Relaxed surfaces of CrVN2 (P63/mmc)

Miller indices refer to the conventional cell with roughly a = 2.7 Å, c = 10.4 Å. A slab's termination, or an adsorbate's site, needn't be the most stable one. Unless it was free, the lattice is the bulk crystal's, which may come from another functional.

A (10-11) slab (20 Cr, 40 N and 20 V atoms), relaxed in r2SCAN with the first 32 atoms held:
80
Lattice="5.5507 0 0 1.4349 10.567 0 0 0 26.8043" pbc="T T F"
V 2.595 0.265 11.335
V 5.371 0.265 11.335
N 1.193 4.196 11.413
N 3.968 4.196 11.413
N 2.64 9.38 11.832
N 5.415 9.38 11.832
Cr 2.586 2.769 11.921
Cr 5.362 2.769 11.921
N 1.193 6.724 12.01
N 3.968 6.724 12.01
N 1.205 1.341 12.429
N 3.98 1.341 12.429
V 2.578 5.272 12.507
V 5.353 5.272 12.507
Cr 2.586 7.773 13.103
Cr 5.362 7.773 13.103
V 2.595 10.273 13.7
V 5.371 10.273 13.7
N 2.533 3.637 13.778
N 5.309 3.637 13.778
N 1.205 8.821 14.197
N 3.98 8.821 14.197
Cr 1.152 2.21 14.286
Cr 3.927 2.21 14.286
N 2.533 6.165 14.375
N 5.309 6.165 14.375
N 2.545 0.782 14.794
N 5.321 0.782 14.794
V 1.143 4.713 14.872
V 3.918 4.713 14.872
Cr 1.152 7.214 15.468
Cr 3.927 7.214 15.468
N 1.276 7.555 7.422
N 4.052 7.555 7.422
V 2.632 6.452 7.983
V 5.407 6.452 7.983
Cr 2.681 8.91 8.209
Cr 5.456 8.91 8.209
N 2.634 4.797 9.019
N 5.409 4.797 9.019
V 1.233 0.806 9.132
V 4.008 0.806 9.132
N 4.073 9.92 9.341
N 6.849 9.92 9.341
Cr 1.26 3.378 9.44
Cr 4.035 3.378 9.44
N 2.624 7.243 9.727
N 5.399 7.243 9.727
N 2.648 1.948 10.009
N 5.423 1.948 10.009
V 1.241 5.809 10.197
V 4.017 5.809 10.197
Cr 1.245 8.355 10.707
Cr 4.02 8.355 10.707
N 1.1 3.092 16.097
N 3.875 3.092 16.097
V 3.937 9.733 16.061
V 6.713 9.733 16.061
N 2.539 8.267 16.539
N 5.314 8.267 16.539
Cr 2.497 1.674 16.617
Cr 5.272 1.674 16.617
N 1.107 5.56 16.887
N 3.882 5.56 16.887
N 1.108 0.283 17.135
N 3.884 0.283 17.135
V 2.506 4.11 17.195
V 5.281 4.11 17.195
Cr 2.469 6.837 17.903
Cr 5.244 6.837 17.903
N 2.449 2.604 18.399
N 5.224 2.604 18.399
V 2.514 9.306 18.523
V 5.289 9.306 18.523
N 1.088 7.833 18.805
N 3.864 7.833 18.805
Cr 1.02 1.256 18.888
Cr 3.795 1.256 18.888
N 3.889 10.411 19.331
N 6.664 10.411 19.331

A (10-12) slab (12 Cr, 24 N and 12 V atoms, net moment 0.8 μB), relaxed in r2SCAN with the first 16 atoms held:
48
Lattice="2.8222 0 0 0 11.3402 0 0 0 26.795" pbc="T T F"
N 0 1.543 11.614
Cr 1.411 3.022 11.778
Cr 0 8.692 11.778
N 0 4.5 11.941
N 0 10.528 12.709
V 1.411 0.695 12.871
V 0 6.356 12.852
N 1.411 7.864 13.013
N 1.411 2.551 13.782
Cr 0 4.029 13.945
Cr 1.411 9.699 13.945
N 1.411 5.508 14.108
N 1.411 0.195 14.877
V 0 1.702 15.038
V 1.411 7.364 15.019
N 0 8.871 15.181
N 0 11 7.413
Cr 1.411 1.134 7.574
Cr 0 6.794 7.6
N 0 2.515 7.664
N 1.411 5.66 8.365
N 0 8.538 8.393
V 1.411 10.107 8.422
V 0 4.19 8.544
N 1.411 0.559 9.469
Cr 0 1.994 9.642
Cr 1.411 7.764 9.59
N 1.411 3.493 9.812
N 1.411 9.519 10.534
V 1.411 5.354 10.676
V 0 11.021 10.707
N 0 6.84 10.82
N 0 3.571 15.956
Cr 0 10.715 16.115
Cr 1.411 5.063 16.164
N 0 6.525 16.284
N 0 1.201 17.059
V 1.411 2.7 17.184
V 0 8.368 17.161
N 1.411 9.885 17.298
N 1.411 4.601 18.22
Cr 1.411 0.435 18.41
Cr 0 6.122 18.359
N 1.411 7.599 18.497
N 1.411 2.241 19.16
V 0 3.558 19.248
V 1.411 9.43 19.194
N 0 10.656 19.438

A (10-13) slab (24 Cr, 48 N and 24 V atoms), relaxed in r2SCAN with the first 36 atoms held:
96
Lattice="5.5507 0 0 -1.246 12.6058 0 0 0 25.9636" pbc="T T F"
V 1.349 0.689 10.754
V 4.125 0.689 10.754
Cr 1.435 9.795 11.245
Cr 4.21 9.795 11.245
V -0.009 6.295 11.736
V 2.767 6.295 11.736
N 1.382 7.828 11.821
N 4.157 7.828 11.821
N -0.041 1.276 12.172
N 2.734 1.276 12.172
Cr 1.34 2.789 12.236
Cr 4.116 2.789 12.236
N -0.053 4.303 12.301
N 2.722 4.303 12.301
N 0.053 10.357 12.652
N 2.829 10.357 12.652
V 1.444 11.889 12.736
V 4.219 11.889 12.736
Cr 0 8.389 13.228
Cr 2.775 8.389 13.228
V 1.332 4.89 13.719
V 4.107 4.89 13.719
N -0.053 6.422 13.803
N 2.722 6.422 13.803
Cr -0.094 1.384 14.219
Cr 2.681 1.384 14.219
N 0.053 12.476 14.154
N 2.829 12.476 14.154
N 1.287 2.897 14.283
N 4.063 2.897 14.283
N 1.394 8.951 14.635
N 4.169 8.951 14.635
V 0.009 10.484 14.719
V 2.784 10.484 14.719
Cr 1.34 6.984 15.21
Cr 4.116 6.984 15.21
Cr -1.174 12.403 7.275
Cr 1.601 12.403 7.275
V 0.056 9.057 7.917
V 2.832 9.057 7.917
N 1.468 10.556 7.851
N 4.244 10.556 7.851
N 0.069 4.095 8.274
N 2.844 4.095 8.274
Cr 1.48 5.519 8.302
Cr 4.255 5.519 8.302
N 0.06 7.137 8.338
N 2.835 7.137 8.338
N 1.373 0.692 8.549
N 4.148 0.692 8.549
V -0.014 2.176 8.818
V 2.761 2.176 8.818
Cr 0.103 11.209 9.224
Cr 2.879 11.209 9.224
V 1.436 7.669 9.758
V 4.211 7.669 9.758
N 0.038 9.246 9.869
N 2.814 9.246 9.869
N 1.396 2.681 10.218
N 4.172 2.681 10.218
Cr 0 4.201 10.263
Cr 2.775 4.201 10.263
N 1.387 5.696 10.296
N 4.162 5.696 10.296
N 1.485 11.774 10.641
N 4.26 11.774 10.641
V -0.096 3.471 15.718
V 2.68 3.471 15.718
N 1.295 5.009 15.879
N 4.071 5.009 15.879
N -0.131 1.478 16.215
N 2.644 1.478 16.215
N 1.4 11.086 16.159
N 4.176 11.086 16.159
Cr 0.017 12.584 16.203
Cr 2.793 12.584 16.203
N -0.041 7.586 16.564
N 2.734 7.586 16.564
V 1.349 9.127 16.688
V 4.124 9.127 16.688
Cr -0.088 5.418 17.383
Cr 2.687 5.418 17.383
V 1.262 2.069 17.596
V 4.038 2.069 17.596
N -0.1 3.455 17.728
N 2.676 3.455 17.728
N -0.043 9.64 18.114
N 2.733 9.64 18.114
N 1.19 0.074 18.176
N 3.966 0.074 18.176
Cr 1.312 11.278 18.161
Cr 4.087 11.278 18.161
V -0.051 7.7 18.468
V 2.724 7.7 18.468
N 1.321 6.466 18.57
N 4.096 6.466 18.57

A (20-21) slab (36 Cr, 72 N and 36 V atoms), relaxed in r2SCAN with the first 56 atoms held:
144
Lattice="5.5507 0 0 1.4349 20.7105 0 0 0 26.4513" pbc="T T F"
Cr 1.246 14.464 11.263
Cr 4.021 14.464 11.263
N 2.64 10.524 11.626
N 5.415 10.524 11.626
V 1.237 17.017 11.56
V 4.013 17.017 11.56
N 1.193 5.326 11.802
N 3.968 5.326 11.802
N 2.64 13.104 11.931
N 5.415 13.104 11.931
Cr 4.021 19.57 11.867
Cr 6.797 19.57 11.867
N 1.193 7.905 12.107
N 3.968 7.905 12.107
V 2.595 1.412 12.173
V 5.371 1.412 12.173
Cr 2.586 3.966 12.47
Cr 5.362 3.966 12.47
N 1.205 0.026 12.833
N 3.98 0.026 12.833
V 2.578 6.519 12.766
V 5.353 6.519 12.766
N 1.193 15.538 13.009
N 3.968 15.538 13.009
N 1.205 2.606 13.138
N 3.98 2.606 13.138
Cr 2.586 9.072 13.073
Cr 5.362 9.072 13.073
N 3.968 18.118 13.313
N 6.743 18.118 13.313
V 2.595 11.625 13.38
V 5.371 11.625 13.38
Cr 2.586 14.178 13.677
Cr 5.362 14.178 13.677
N 1.205 10.239 14.04
N 3.98 10.239 14.04
V 2.578 16.732 13.973
V 5.353 16.732 13.973
N 2.533 5.04 14.215
N 5.309 5.04 14.215
N 1.205 12.819 14.345
N 3.98 12.819 14.345
Cr 2.586 19.285 14.28
Cr 5.362 19.285 14.28
N 2.533 7.62 14.52
N 5.309 7.62 14.52
V 1.16 1.127 14.587
V 3.936 1.127 14.587
Cr 1.152 3.681 14.883
Cr 3.927 3.681 14.883
V 1.143 6.234 15.18
V 3.918 6.234 15.18
N 3.98 20.451 15.246
N 6.756 20.451 15.246
N 2.533 15.253 15.422
N 5.309 15.253 15.422
N 1.276 8.215 7.46
N 4.052 8.215 7.46
V 2.632 7.178 8.139
V 5.408 7.178 8.139
Cr 2.682 9.649 8.09
Cr 5.458 9.649 8.09
N 1.3 16.08 8.33
N 4.076 16.08 8.33
N 4.068 18.687 8.636
N 6.844 18.687 8.636
V 2.667 12.197 8.736
V 5.442 12.197 8.736
Cr 2.7 14.845 8.836
Cr 5.475 14.845 8.836
N 1.298 10.781 9.108
N 4.074 10.781 9.108
V 2.654 17.31 9.12
V 5.43 17.31 9.12
N 2.631 5.646 9.355
N 5.406 5.646 9.355
Cr 2.69 19.773 9.422
Cr 5.466 19.773 9.422
N 1.31 13.407 9.48
N 4.085 13.407 9.48
N 2.624 8.164 9.781
N 5.4 8.164 9.781
V 1.226 1.675 9.936
V 4.002 1.675 9.936
Cr 1.256 4.289 9.946
Cr 4.032 4.289 9.946
N 2.637 0.313 10.377
N 5.412 0.313 10.377
V 1.24 6.792 10.411
V 4.015 6.792 10.411
Cr 1.247 9.378 10.633
Cr 4.023 9.378 10.633
N 2.634 15.812 10.605
N 5.409 15.812 10.605
N 2.64 2.924 10.669
N 5.415 2.924 10.669
N 2.632 18.416 10.912
N 5.407 18.416 10.912
V 1.252 11.912 10.989
V 4.028 11.912 10.989
N 2.54 2.339 15.546
N 5.315 2.339 15.546
Cr 1.155 8.786 15.519
Cr 3.93 8.786 15.519
V 1.163 11.354 15.791
V 3.938 11.354 15.791
N 2.543 17.777 15.854
N 5.318 17.777 15.854
Cr 1.156 13.9 16.069
Cr 3.931 13.9 16.069
N 2.54 9.964 16.448
N 5.316 9.964 16.448
V 1.164 16.378 16.366
V 3.939 16.378 16.366
N 1.091 4.767 16.673
N 3.867 4.767 16.673
N 2.543 12.581 16.736
N 5.319 12.581 16.736
Cr 3.917 19.095 16.729
Cr 6.692 19.095 16.729
V 2.52 0.855 17.035
V 5.295 0.855 17.035
N 1.101 7.362 17.01
N 3.876 7.362 17.01
Cr 2.473 3.329 17.314
Cr 5.249 3.329 17.314
V 2.511 6 17.421
V 5.286 6 17.421
N 2.538 20.191 17.513
N 5.314 20.191 17.513
N 1.109 15.023 17.739
N 3.885 15.023 17.739
N 1.097 2.089 17.821
N 3.873 2.089 17.821
Cr 2.472 8.683 17.964
Cr 5.248 8.683 17.964
V 2.515 11.201 18.283
V 5.291 11.201 18.283
Cr 2.456 13.741 18.373
Cr 5.231 13.741 18.373
N 1.094 9.763 18.745
N 3.87 9.763 18.745
N 1.115 12.386 18.966
N 3.89 12.386 18.966

A (10-14) slab (12 Cr, 24 N and 12 V atoms), relaxed in r2SCAN with the first 16 atoms held:
48
Lattice="2.8222 0 0 0 14.0406 0 0 0 23.9508" pbc="T T F"
N 0 9.592 10.799
N 1.411 13.122 10.781
Cr 1.411 1.115 11.1
V 0 4.632 11.108
Cr 1.411 8.136 11.1
V 0 11.639 11.093
N 1.411 3.149 11.42
N 0 6.679 11.401
N 0 0.709 12.531
N 1.411 11.22 12.55
V 1.411 13.266 12.843
Cr 0 2.742 12.851
V 1.411 6.259 12.858
Cr 0 9.763 12.851
N 0 4.776 13.17
N 1.411 8.306 13.152
N 0 6.314 7.347
N 1.411 9.744 7.346
Cr 1.411 5.021 7.636
Cr 1.411 11.833 7.555
V 0 1.392 7.734
V 0 8.421 7.672
N 0 3.336 7.863
N 1.411 13.95 7.896
N 0 11.467 9.022
N 1.411 7.951 9.096
V 1.411 3.017 9.327
Cr 0 6.501 9.34
Cr 0 13.496 9.297
V 1.411 10.002 9.351
N 1.411 5.045 9.63
N 0 1.502 9.689
N 1.411 2.356 14.262
N 0 12.853 14.321
V 0 0.84 14.624
V 0 7.896 14.6
Cr 1.411 11.397 14.61
Cr 1.411 4.403 14.654
N 1.411 6.431 14.929
N 0 9.947 14.855
N 1.411 0.521 16.088
N 0 3.948 16.054
V 1.411 2.466 16.217
V 1.411 9.477 16.279
Cr 0 12.877 16.314
Cr 0 6.065 16.395
N 0 8.154 16.605
N 1.411 11.584 16.603
